Relaxed structures: P43212 ZnP2(001) on R-3m GaGeTe(0001)

5 cells of ZnP2(001) on 9 of GaGeTe(0001), with [110] along [10-10]; the film is strained by +2.4% and −1.4% in the plane and −0.3% along its normal. The learned potential PET-MAD placed the film on the substrate, for up to three pairs of terminations. DFT then relaxed up to 6 Å on each side of the interface, with the rest of the substrate held and the rest of the film rigid, and the same atoms of each slab alone.

The interface (36 Ga, 36 Ge, 80 P, 36 Te and 40 Zn atoms), relaxed in r2SCAN+rVV10:
228
Lattice="0 7.0215 0 -18.2424 -3.5107 0 0 0 53.76" pbc="T T F"
Te -18.235 -3.508 7.262
Te -16.208 0.002 7.262
Te -12.154 0.002 7.262
Te -8.1 0.002 7.262
Te -4.046 0.002 7.262
Te -14.181 3.513 7.262
Te -10.127 3.513 7.262
Te -6.073 3.513 7.262
Te -2.019 3.513 7.262
Ga -16.209 -2.338 8.518
Ga -12.155 -2.338 8.518
Ga -18.236 1.173 8.518
Ga -14.182 1.173 8.518
Ga -10.128 1.173 8.518
Ga -6.074 1.173 8.518
Ga -2.021 1.173 8.518
Ga -8.101 4.684 8.518
Ga -4.047 4.684 8.518
Ge -16.215 -2.341 10.941
Ge -12.161 -2.341 10.941
Ge -14.188 1.17 10.941
Ge -10.134 1.17 10.941
Ge -6.08 1.17 10.941
Ge -2.026 1.17 10.941
Ge -8.107 4.681 10.941
Ge -4.053 4.681 10.941
Ge 0.001 4.681 10.941
Ge -14.188 -1.17 11.754
Ge -10.135 -1.17 11.754
Ge -6.081 -1.17 11.754
Ge -16.215 2.341 11.754
Ge -12.162 2.341 11.754
Ge -8.108 2.341 11.754
Ge -4.054 2.341 11.754
Ge 0 2.341 11.754
Ge -2.027 5.851 11.754
Ga -14.188 -1.17 14.178
Ga -10.135 -1.17 14.178
Ga -6.081 -1.17 14.178
Ga -16.215 2.341 14.178
Ga -12.162 2.341 14.178
Ga -8.108 2.341 14.178
Ga -4.054 2.341 14.178
Ga 0 2.341 14.178
Ga -2.027 5.851 14.178
Te -16.215 0 15.438
Te -12.162 0 15.438
Te -8.108 0 15.438
Te -4.054 0 15.438
Te 0 0 15.438
Te -14.188 3.511 15.438
Te -10.135 3.511 15.438
Te -6.081 3.511 15.438
Te -2.027 3.511 15.438
Te -14.188 -1.17 19.004
Te -10.135 -1.17 19.004
Te -6.081 -1.17 19.004
Te -16.215 2.341 19.004
Te -12.162 2.341 19.004
Te -8.108 2.341 19.004
Te -4.054 2.341 19.004
Te 0 2.341 19.004
Te -2.027 5.851 19.004
Ga -16.215 0 20.264
Ga -12.162 0 20.264
Ga -8.108 0 20.264
Ga -4.054 0 20.264
Ga 0 0 20.264
Ga -14.188 3.511 20.264
Ga -10.135 3.511 20.264
Ga -6.081 3.511 20.264
Ga -2.027 3.511 20.264
Ge -16.215 0 22.688
Ge -12.162 0 22.688
Ge -8.108 0 22.688
Ge -4.054 0 22.688
Ge 0 0 22.688
Ge -14.188 3.511 22.688
Ge -10.135 3.511 22.688
Ge -6.081 3.511 22.688
Ge -2.027 3.511 22.688
Ge -16.209 -2.344 23.492
Ge -18.232 1.158 23.464
Ge -14.19 1.17 23.494
Ge -10.135 1.16 23.471
Ge -6.079 1.17 23.492
Ge -2.038 1.159 23.466
Ge -12.174 4.671 23.476
Ge -8.095 4.671 23.474
Ge -4.06 4.678 23.495
Ga -16.24 -2.338 25.928
Ga -18.225 1.144 25.878
Ga -2.046 1.143 25.88
Ga -14.171 1.202 25.934
Ga -10.135 1.152 25.887
Ga -6.097 1.206 25.929
Ga -12.168 4.643 25.9
Ga -8.104 4.647 25.896
Ga -4.032 4.677 25.934
Te -10.135 -1.228 27.093
Te -0.054 2.305 27.135
Te -1.974 5.814 27.136
Te -14.183 -1.136 27.181
Te -6.091 -1.132 27.177
Te -12.123 2.32 27.198
Te -8.145 2.323 27.19
Te -4.042 2.344 27.2
Te -16.231 2.35 27.19
P -17.363 0.17 30.115
P -10.109 0.221 30.121
P -2.847 0.175 30.111
P -13.77 3.644 30.108
P -6.433 3.641 30.108
Zn -13.736 -1.033 30.296
Zn -6.416 -1.031 30.275
Zn -17.36 2.491 30.361
Zn -10.084 2.519 30.431
Zn -2.796 2.491 30.382
P -15.615 -0.184 31.444
P -8.321 -0.167 31.395
P -1.061 -0.176 31.399
P -11.84 -0.137 31.369
P -4.556 -0.149 31.399
P -15.482 3.361 31.415
P -8.162 3.375 31.401
P -0.868 3.368 31.367
P -12.025 3.336 31.453
P -4.701 3.325 31.465
P -8.756 5.119 32.632
P -1.466 5.099 32.628
P -16.067 -1.926 32.659
P -12.43 1.578 32.658
P -5.134 1.575 32.671
Zn -11.176 -1.916 32.784
Zn -14.825 1.57 32.813
Zn -7.534 1.57 32.799
Zn -0.239 1.574 32.781
Zn -3.875 5.091 32.8
Zn -14.831 -1.804 34.643
Zn -11.189 1.706 34.641
Zn -3.886 1.705 34.646
Zn -7.538 5.221 34.635
Zn -0.247 5.219 34.633
P -12.418 -1.811 34.774
P -16.077 1.697 34.781
P -8.78 1.696 34.778
P -1.477 1.697 34.773
P -5.123 5.209 34.777
P -11.873 -0.076 36.027
P -4.576 -0.076 36.027
P -15.6 -0.025 36.004
P -8.303 -0.025 36.004
P -1.006 -0.025 36.004
P -15.522 3.435 36.027
P -8.225 3.435 36.027
P -0.928 3.435 36.027
P -11.952 3.486 36.004
P -4.655 3.486 36.004
P -17.41 -0.552 37.203
P -10.113 -0.552 37.203
P -13.761 2.958 37.203
P -6.464 2.958 37.203
P -2.816 6.469 37.203
Zn -17.386 -2.913 37.36
Zn -13.737 0.597 37.36
Zn -6.44 0.597 37.36
Zn -10.089 4.108 37.36
Zn -2.792 4.108 37.36
Zn -17.498 0.61 39.229
Zn -10.201 0.61 39.229
Zn -2.904 0.61 39.229
Zn -13.85 4.12 39.229
Zn -6.553 4.12 39.229
P -13.839 -0.536 39.395
P -6.542 -0.536 39.395
P -17.488 2.974 39.395
P -10.191 2.974 39.395
P -2.894 2.974 39.395
P -12.061 -0.06 40.56
P -4.764 -0.06 40.56
P -15.646 -0.023 40.594
P -8.35 -0.023 40.594
P -1.052 -0.023 40.594
P -15.709 3.451 40.56
P -11.998 3.488 40.594
P -8.412 3.451 40.56
P -4.701 3.488 40.594
P -1.115 3.451 40.56
P -11.499 -1.799 41.794
P -15.147 1.711 41.794
P -7.85 1.711 41.794
P -0.553 1.711 41.794
P -4.202 5.222 41.794
Zn -16.379 -1.797 41.961
Zn -12.73 1.714 41.961
Zn -5.433 1.714 41.961
Zn -9.082 5.225 41.961
Zn -1.785 5.225 41.961
Zn -12.733 -1.908 43.779
Zn -16.382 1.603 43.779
Zn -9.085 1.603 43.779
Zn -1.788 1.603 43.779
Zn -5.436 5.114 43.779
P -15.134 -1.905 43.929
P -11.485 1.605 43.929
P -4.188 1.605 43.929
P -7.837 5.116 43.929
P -0.54 5.116 43.929
P -15.567 -0.158 45.134
P -8.27 -0.158 45.134
P -0.973 -0.158 45.134
P -11.918 3.353 45.134
P -4.621 3.353 45.134
P -12.118 -0.116 45.19
P -4.821 -0.116 45.19
P -15.766 3.394 45.19
P -8.469 3.394 45.19
P -1.173 3.394 45.19
Zn -17.503 -1.057 46.1
Zn -10.206 -1.057 46.1
Zn -13.855 2.454 46.1
Zn -6.558 2.454 46.1
Zn -2.909 5.965 46.1
P -17.477 -3.346 46.519
P -13.829 0.165 46.519
P -6.532 0.165 46.519
P -10.18 3.676 46.519
P -2.883 3.676 46.519

The strained slab of P43212 ZnP2(001) alone (80 P and 40 Zn atoms), relaxed in r2SCAN+rVV10:
120
Lattice="0 7.0215 0 -18.2424 -3.5107 0 0 0 30.24" pbc="T T F"
P -17.408 0.107 6.87
P -10.111 0.107 6.87
P -2.814 0.107 6.87
P -13.759 3.618 6.87
P -6.462 3.618 6.87
Zn -13.722 -1.109 7.302
Zn -6.425 -1.109 7.302
Zn -17.37 2.402 7.302
Zn -10.073 2.402 7.303
Zn -2.776 2.402 7.303
P -11.806 -0.174 8.213
P -4.509 -0.174 8.213
P -15.454 3.337 8.213
P -8.157 3.337 8.213
P -0.86 3.337 8.213
P -15.663 -0.204 8.253
P -8.366 -0.205 8.253
P -1.069 -0.205 8.253
P -12.015 3.306 8.253
P -4.718 3.306 8.253
P -16.059 -1.952 9.473
P -12.411 1.558 9.473
P -5.114 1.558 9.473
P -8.762 5.069 9.473
P -1.465 5.069 9.473
Zn -11.175 -1.963 9.62
Zn -14.823 1.548 9.62
Zn -7.526 1.548 9.62
Zn -0.229 1.548 9.62
Zn -3.878 5.059 9.621
Zn -14.828 -1.827 11.465
Zn -11.18 1.684 11.465
Zn -3.883 1.684 11.465
Zn -7.532 5.195 11.465
Zn -0.234 5.195 11.465
P -12.417 -1.839 11.602
P -16.066 1.672 11.602
P -8.768 1.671 11.602
P -1.472 1.671 11.602
P -5.12 5.182 11.602
P -15.591 -0.052 12.827
P -8.294 -0.052 12.827
P -0.997 -0.052 12.827
P -11.942 3.459 12.827
P -4.645 3.459 12.827
P -11.864 -0.103 12.851
P -4.567 -0.103 12.851
P -15.512 3.408 12.851
P -8.215 3.408 12.851
P -0.918 3.408 12.851
P -17.4 -0.579 14.026
P -10.103 -0.579 14.026
P -13.752 2.932 14.026
P -6.455 2.932 14.026
P -2.806 6.442 14.026
Zn -17.376 -2.94 14.183
Zn -13.728 0.571 14.183
Zn -6.431 0.571 14.183
Zn -10.079 4.081 14.183
Zn -2.782 4.081 14.183
Zn -17.489 0.583 16.052
Zn -10.192 0.583 16.052
Zn -2.895 0.583 16.052
Zn -13.84 4.093 16.052
Zn -6.543 4.094 16.052
P -13.83 -0.563 16.218
P -6.533 -0.563 16.218
P -17.478 2.948 16.218
P -10.181 2.947 16.218
P -2.884 2.947 16.218
P -12.051 -0.087 17.384
P -8.34 -0.05 17.417
P -4.754 -0.087 17.384
P -15.637 -0.05 17.417
P -1.043 -0.05 17.417
P -15.7 3.424 17.384
P -8.403 3.424 17.384
P -1.106 3.424 17.384
P -11.988 3.461 17.417
P -4.691 3.461 17.417
P -11.489 -1.826 18.617
P -15.137 1.685 18.617
P -7.84 1.685 18.617
P -0.543 1.685 18.617
P -4.192 5.195 18.617
Zn -16.369 -1.824 18.784
Zn -12.721 1.687 18.784
Zn -5.424 1.687 18.784
Zn -9.072 5.198 18.784
Zn -1.775 5.198 18.784
Zn -12.724 -1.935 20.602
Zn -16.372 1.576 20.602
Zn -9.075 1.576 20.602
Zn -1.778 1.576 20.602
Zn -5.427 5.087 20.602
P -15.124 -1.932 20.753
P -11.476 1.579 20.753
P -4.179 1.579 20.753
P -7.827 5.089 20.753
P -0.53 5.089 20.753
P -15.557 -0.185 21.957
P -8.26 -0.185 21.957
P -0.963 -0.185 21.957
P -12.108 -0.143 22.013
P -4.811 -0.143 22.013
P -11.909 3.326 21.957
P -4.612 3.326 21.957
P -15.757 3.368 22.013
P -8.46 3.368 22.013
P -1.163 3.368 22.013
Zn -17.494 -1.084 22.923
Zn -10.197 -1.084 22.923
Zn -13.845 2.427 22.923
Zn -6.548 2.427 22.923
Zn -2.9 5.938 22.923
P -13.819 0.138 23.342
P -6.522 0.138 23.342
P -17.468 3.649 23.342
P -10.171 3.649 23.342
P -2.874 3.649 23.342
